Relaxed structures: Al0.4375Ga0.5625N/Al0.0625Ga0.9375N on GaN(0001)

Each layer is strained to the substrate's lattice, and an alloy is one quasirandom cell.

A superlattice of the two layers (Al14Ga34N48), relaxed in r2SCAN:
96
Lattice="6.364 0 0 -3.182 5.5114 0 0 0 30.7003" pbc="T T T"
N 1.551 0.896 0.673
N 4.812 0.94 0.662
N -0.039 3.651 0.677
N 3.22 3.696 0.658
Al 0.004 1.838 1.27
Ga 3.178 1.837 1.261
Al -1.59 4.594 1.271
Ga 1.591 4.59 1.265
N 0.037 1.856 3.17
N 3.147 1.857 3.211
N -1.592 4.594 3.181
N 1.593 4.554 3.219
Al 1.591 0.916 3.777
Ga 4.775 0.923 3.793
Al -0.005 3.673 3.768
Al 3.189 3.674 3.783
N 1.627 0.936 5.677
N 4.738 0.938 5.745
N 3.185 3.634 5.678
N -0.002 3.675 5.659
Ga 0.009 1.84 6.313
Al 3.174 1.843 6.316
Ga -1.593 4.593 6.311
Ga 1.594 4.583 6.321
N 3.176 1.88 8.225
N 0.004 1.841 8.258
N -1.626 4.575 8.267
N 1.623 4.57 8.283
Ga 1.595 0.919 8.882
Ga 4.766 0.925 8.87
Ga -0.006 3.677 8.89
Al 3.185 3.671 8.87
N 1.559 0.898 10.843
N 4.807 0.942 10.828
N -0.037 3.657 10.849
N 3.223 3.694 10.769
Al 0.006 1.841 11.422
Ga 3.181 1.845 11.427
Al -1.594 4.592 11.425
Ga 1.598 4.589 11.419
N 0.038 1.859 13.314
N -1.592 4.593 13.335
N 3.148 1.859 13.377
N 1.594 4.553 13.373
Al 1.583 0.917 13.928
Ga 4.784 0.924 13.945
Al -0.005 3.669 13.925
Al 3.189 3.679 13.936
N 1.552 0.937 15.827
N -0.003 3.632 15.826
N 3.185 3.677 15.819
N 4.81 0.94 15.892
Al 0.007 1.842 16.466
Ga 3.174 1.839 16.466
Ga -1.588 4.594 16.462
Ga 1.588 4.585 16.466
N 0.005 1.84 18.367
N 3.179 1.839 18.421
N -1.59 4.593 18.419
N 1.591 4.589 18.422
Ga 1.585 0.922 19.047
Ga 4.78 0.922 19.036
Ga 0 3.668 19.047
Ga 3.183 3.675 19.055
N 1.589 0.919 21.006
N 4.775 0.919 20.999
N -0.001 3.672 21.006
N 3.183 3.674 21.014
Ga -0.001 1.836 21.642
Ga 3.183 1.834 21.64
Ga -1.589 4.593 21.644
Ga 1.59 4.595 21.64
N -0.001 1.836 23.597
N 3.182 1.833 23.603
N -1.589 4.593 23.606
N 1.588 4.594 23.603
Ga 1.588 0.92 24.241
Ga 4.775 0.919 24.243
Ga 0 3.67 24.241
Ga 3.181 3.673 24.233
N 1.555 0.939 26.205
N 4.807 0.938 26.21
N 0 3.632 26.205
N 3.18 3.673 26.189
Al 0 1.837 26.814
Ga 3.18 1.834 26.823
Ga -1.589 4.593 26.814
Ga 1.588 4.592 26.823
N 0.001 1.838 28.716
N 3.179 1.834 28.783
N -1.588 4.593 28.769
N 1.587 4.591 28.783
Ga 1.58 0.918 29.405
Ga 4.783 0.924 29.401
Ga -0.005 3.664 29.406
Ga 3.186 3.676 29.406

A superlattice of the two layers (Al12Ga36N48), relaxed in r2SCAN:
96
Lattice="6.364 0 0 -3.182 5.5114 0 0 0 30.7003" pbc="T T T"
N 0.035 1.854 0.668
N 3.145 1.856 0.653
N -1.593 4.594 0.68
N 1.591 4.553 0.662
Al 1.595 0.918 1.245
Al -0.001 3.676 1.236
Al 3.182 3.67 1.24
Ga 4.767 0.918 1.252
N 1.63 0.937 3.14
N 3.182 3.631 3.133
N 0.001 3.677 3.121
N 4.736 0.936 3.203
Ga 0.008 1.84 3.767
Al 3.175 1.843 3.777
Ga -1.594 4.591 3.765
Ga 1.594 4.582 3.78
N 0.004 1.841 5.711
N 3.176 1.88 5.681
N -1.625 4.574 5.72
N 1.623 4.569 5.738
Ga 1.595 0.918 6.333
Ga 4.768 0.924 6.323
Ga -0.006 3.676 6.344
Al 3.186 3.671 6.323
N 3.224 3.695 8.216
N 1.559 0.897 8.292
N 4.808 0.941 8.278
N -0.036 3.656 8.302
Al 0.006 1.839 8.874
Ga 3.181 1.847 8.87
Al -1.595 4.592 8.874
Ga 1.602 4.588 8.868
N 0.038 1.856 10.767
N 3.149 1.862 10.814
N -1.596 4.594 10.78
N 1.599 4.554 10.819
Al 1.59 0.917 11.372
Ga 4.779 0.925 11.388
Al -0.004 3.673 11.359
Al 3.19 3.676 11.389
N -0.003 3.674 13.246
N 1.626 0.937 13.268
N 4.741 0.94 13.333
N 3.186 3.635 13.279
Ga 0.009 1.841 13.908
Al 3.175 1.841 13.901
Ga -1.589 4.595 13.9
Ga 1.591 4.585 13.903
N 3.177 1.839 15.8
N 0.003 1.84 15.858
N -1.59 4.594 15.854
N 1.59 4.589 15.856
Ga 1.598 0.922 16.48
Ga 4.765 0.923 16.468
Ga -0.001 3.675 16.49
Ga 3.182 3.667 16.478
N 1.594 0.919 18.436
N 4.769 0.92 18.428
N -0.001 3.675 18.443
N 3.182 3.672 18.438
Ga -0.002 1.835 19.065
Ga 3.182 1.835 19.075
Ga -1.591 4.594 19.072
Ga 1.59 4.595 19.069
N -0.001 1.836 21.02
N 3.182 1.834 21.033
N -1.59 4.594 21.031
N 1.589 4.594 21.029
Ga 1.587 0.92 21.667
Ga 4.776 0.92 21.667
Ga 0 3.67 21.664
Ga 3.181 3.674 21.657
N 1.555 0.938 23.628
N 4.808 0.938 23.628
N 0 3.632 23.626
N 3.181 3.673 23.608
Al -0.001 1.836 24.235
Ga 3.182 1.834 24.237
Ga -1.59 4.592 24.236
Ga 1.589 4.593 24.238
N -0.001 1.836 26.134
N 3.182 1.836 26.191
N -1.591 4.592 26.188
N 1.59 4.592 26.191
Ga 1.583 0.92 26.808
Ga 4.779 0.921 26.812
Ga -0.002 3.666 26.81
Ga 3.183 3.674 26.817
N 1.587 0.917 28.764
N 4.775 0.919 28.773
N -0.003 3.671 28.768
N 3.183 3.675 28.77
Ga 0.002 1.836 29.41
Ga 3.178 1.837 29.399
Ga -1.592 4.593 29.409
Ga 1.591 4.59 29.403
